Relaxed structures: I4/mmm MoSi2(001) on P63/mmc Nb4AlC3(0001)

5 cells of MoSi2(001) on 6 of Nb4AlC3(0001), with [100] along [11-20]; the film is strained by +1.9% and −2.0% in the plane and +0.4% along its normal. The learned potential PET-MAD placed the film on the substrate, for up to three pairs of terminations. DFT then relaxed up to 6 Å on each side of the interface, with the rest of the substrate held and the rest of the film rigid, and the same atoms of each slab alone.

The interface (6 Al, 18 C, 15 Mo, 24 Nb and 30 Si atoms), relaxed in r2SCAN+rVV10:
93
Lattice="3.1353 0 0 0 16.2914 0 0 0 35.84" pbc="T T F"
Al 1.573 0.902 6.897
Al 0.005 3.617 6.897
Al 1.573 6.332 6.897
Al 0.005 9.047 6.897
Al 1.573 11.763 6.897
Al 0.005 14.478 6.897
Nb 3.133 0.001 9.105
Nb 1.565 2.716 9.105
Nb 3.133 5.431 9.105
Nb 1.565 8.146 9.105
Nb 3.133 10.862 9.105
Nb 1.565 13.577 9.105
C 3.133 1.81 10.28
C 1.566 4.525 10.28
C 3.133 7.24 10.28
C 1.566 9.956 10.28
C 3.133 12.671 10.28
C 1.566 15.386 10.28
Nb 1.565 0.906 11.58
Nb 3.133 3.621 11.58
Nb 1.565 6.336 11.58
Nb 3.133 9.051 11.58
Nb 1.565 11.766 11.58
Nb 3.133 14.482 11.58
C 3.133 0.015 12.926
C 1.565 2.713 12.944
C 3.133 5.414 12.926
C 1.565 8.124 12.889
C 3.133 10.861 12.874
C 1.566 13.591 12.885
Nb 1.565 9.947 14.192
Nb 3.133 12.684 14.202
Nb 3.133 1.819 14.326
Nb 1.565 4.509 14.312
Nb 3.133 7.231 14.253
Nb 1.565 15.383 14.262
C 1.565 11.726 15.416
C 3.133 9.063 15.478
C 1.565 0.871 15.579
C 1.565 6.389 15.556
C 3.133 14.47 15.551
C 3.133 3.654 15.655
Nb 1.565 8.273 16.646
Nb 3.132 10.86 16.644
Nb 1.566 13.476 16.625
Nb 1.565 2.7 16.808
Nb 3.133 5.489 16.807
Nb 3.133 16.215 16.826
Si 1.564 10.882 18.746
Si 1.564 1.004 18.847
Si 1.564 4.492 18.823
Si 1.563 14.532 18.836
Si 1.563 7.276 18.865
Mo 3.131 9.214 19.936
Mo 3.131 12.573 19.92
Mo 3.131 2.743 19.999
Mo 3.131 5.923 20.155
Mo 3.131 15.854 20.159
Si 1.563 10.895 21.236
Si 1.563 7.64 21.336
Si 1.563 14.135 21.324
Si 1.563 1.181 21.371
Si 1.563 4.304 21.363
Si 3.131 9.27 22.617
Si 3.131 12.513 22.616
Si 3.131 2.747 22.668
Si 3.131 5.998 22.685
Si 3.131 15.78 22.687
Mo 1.563 1.116 23.952
Mo 1.563 4.374 23.952
Mo 1.563 7.632 23.952
Mo 1.563 10.891 23.952
Mo 1.563 14.149 23.952
Si 3.131 2.745 25.224
Si 3.131 6.004 25.224
Si 3.131 9.262 25.224
Si 3.131 12.52 25.224
Si 3.131 15.778 25.224
Si 1.565 1.114 26.529
Si 1.565 4.372 26.529
Si 1.565 7.631 26.529
Si 1.565 10.889 26.529
Si 1.565 14.147 26.529
Mo 3.131 2.742 27.782
Mo 3.131 6 27.782
Mo 3.131 9.259 27.782
Mo 3.131 12.517 27.782
Mo 3.131 15.775 27.782
Si 1.567 1.112 29.024
Si 1.567 4.37 29.024
Si 1.567 7.629 29.024
Si 1.567 10.887 29.024
Si 1.567 14.145 29.024

The strained slab of I4/mmm MoSi2(001) alone (15 Mo and 30 Si atoms), relaxed in r2SCAN+rVV10:
45
Lattice="3.1353 0 0 0 16.2914 0 0 0 24" pbc="T T F"
Si 1.561 1.099 6.919
Si 1.561 4.357 6.919
Si 1.561 7.615 6.919
Si 1.561 10.873 6.919
Si 1.561 14.132 6.919
Mo 3.128 2.728 8.116
Mo 3.128 5.986 8.116
Mo 3.128 9.244 8.116
Mo 3.128 12.502 8.116
Mo 3.128 15.761 8.116
Si 1.56 1.099 9.403
Si 1.56 4.357 9.403
Si 1.56 7.615 9.403
Si 1.56 10.873 9.403
Si 1.56 14.132 9.403
Si 3.127 2.728 10.702
Si 3.127 5.986 10.702
Si 3.127 9.244 10.702
Si 3.127 12.502 10.702
Si 3.127 15.761 10.702
Mo 1.559 1.099 12.003
Mo 1.559 4.357 12.003
Mo 1.559 7.615 12.003
Mo 1.559 10.873 12.003
Mo 1.559 14.132 12.003
Si 3.127 2.728 13.275
Si 3.127 5.986 13.275
Si 3.127 9.244 13.275
Si 3.127 12.503 13.275
Si 3.127 15.761 13.275
Si 1.56 1.097 14.58
Si 1.56 4.355 14.58
Si 1.56 7.613 14.58
Si 1.56 10.871 14.58
Si 1.56 14.13 14.58
Mo 3.127 2.725 15.833
Mo 3.127 5.983 15.833
Mo 3.127 9.241 15.833
Mo 3.127 12.5 15.833
Mo 3.127 15.758 15.833
Si 1.562 1.095 17.076
Si 1.562 4.353 17.076
Si 1.562 7.611 17.076
Si 1.562 10.87 17.076
Si 1.562 14.128 17.076
